Relaxed structures from a DFT study of the aqueous cleavage of the Ge-Si bond of Ge(SiH3)2F-SiH3 (a cluster model of SiGe) by OH⁻; 3 further explicit waters

They can include metastable forms and fragments. Learned potentials proposed many of the starting structures.

The reactants' complex (1 F, 1 Ge, 16 H, 4 O and 3 Si atoms, charge -1, singlet), relaxed in B3LYP-D4 in a continuum of water:
25
pbc="F F F"
F -0.954 -0.68 3.554
Ge -0.847 -0.233 1.722
Si 0.537 1.713 1.877
Si -3.166 0.073 1.218
Si 0.154 -2.269 0.944
O 1.885 2.585 -2.302
O -0.738 0.385 -0.739
O 1.602 0.064 -1.636
O 1.198 -2.098 -3.059
H 0.76 2.075 3.302
H -0.113 2.859 1.191
H 1.853 1.457 1.241
H -3.987 -0.053 2.451
H -3.39 1.42 0.632
H -3.615 -0.953 0.242
H 1.628 -2.126 0.834
H -0.143 -3.348 1.923
H -0.394 -2.659 -0.38
H 2.554 2.624 -3
H -0.974 1.307 -0.92
H 0.235 0.266 -1.105
H 2.182 -0.128 -0.885
H 0.55 -2.61 -2.554
H 1.817 1.604 -2.058
H 1.367 -1.274 -2.492

The products' complex (1 F, 1 Ge, 16 H, 4 O and 3 Si atoms, charge -1, singlet), relaxed in B3LYP-D4 in a continuum of water:
25
pbc="F F F"
F 1.13 -1.478 -1.997
Ge -0.237 -0.757 -0.622
Si 1.705 -0.112 0.616
Si -1.189 0.362 -2.514
Si 0.909 3.584 -0.78
O -0.731 -2.538 -0.471
O -0.069 -3.437 2.077
O -1.511 -0.255 0.75
O -1.042 -1.066 3.244
H 2.525 -1.316 0.911
H 1.384 0.566 1.901
H 2.527 0.822 -0.199
H -1.625 -0.65 -3.514
H -2.367 1.198 -2.154
H -0.176 1.243 -3.152
H 1.728 3.105 -1.919
H -0.016 2.508 -0.346
H 1.794 3.953 0.351
H -0.203 -3.021 -1.127
H -0.29 -3.18 1.151
H -0.353 -2.653 2.597
H -1.235 -0.722 2.323
H -2.426 -0.441 0.49
H -0.349 -0.482 3.587
H 0.118 4.767 -1.2

An intermediate (1 F, 1 Ge, 16 H, 4 O and 3 Si atoms, charge -1, singlet), relaxed in B3LYP-D4 in a continuum of water:
25
pbc="F F F"
F -1.391 -0.335 1.902
Ge 0.248 0.072 0.336
Si -1.137 -1.413 -0.91
Si -0.572 2.287 0.662
Si 1.531 -0.891 2.099
O 1.607 0.356 -1.043
O -3.915 0.048 1.59
O 2.731 -2.044 -1.625
O 0.398 1.442 -3.216
H -0.597 -1.682 -2.27
H -2.498 -0.835 -1.063
H -1.261 -2.713 -0.2
H -0.482 2.677 2.094
H -1.994 2.379 0.24
H 0.202 3.281 -0.133
H 1.073 -2.278 2.372
H 1.391 -0.095 3.347
H 2.981 -0.95 1.759
H 2.301 0.958 -0.735
H 2.347 -1.154 -1.409
H -4.067 -0.022 0.636
H 3.134 -2.343 -0.797
H 0.861 1.067 -2.422
H -2.929 -0.098 1.696
H 0.038 2.288 -2.911

An intermediate (1 F, 1 Ge, 16 H, 4 O and 3 Si atoms, charge -1, singlet), relaxed in B3LYP-D4 in a continuum of water:
25
pbc="F F F"
F 0.005 1.252 3.165
Ge -0.265 0.338 1.566
Si -2.292 -0.854 1.992
Si 1.977 -0.44 1.196
Si -0.534 -2.336 -0.643
O -0.682 1.765 0.517
O -1.481 0.674 -1.894
O 1.125 1.046 -2.755
O 1.627 2.687 -0.616
H -3.27 -0.579 0.914
H -2.867 -0.378 3.284
H -2.017 -2.305 2.113
H 2.171 -1.707 1.939
H 2.906 0.584 1.743
H 2.257 -0.639 -0.245
H 0.27 -2.64 -1.903
H 0.337 -3.099 0.343
H -1.62 -3.39 -0.817
H 0.138 2.191 0.157
H -1.342 1.222 -1.086
H -1.325 -0.23 -1.519
H 1.568 0.204 -2.57
H 0.176 0.883 -2.525
H 1.528 2.143 -1.439
H 1.61 3.608 -0.916
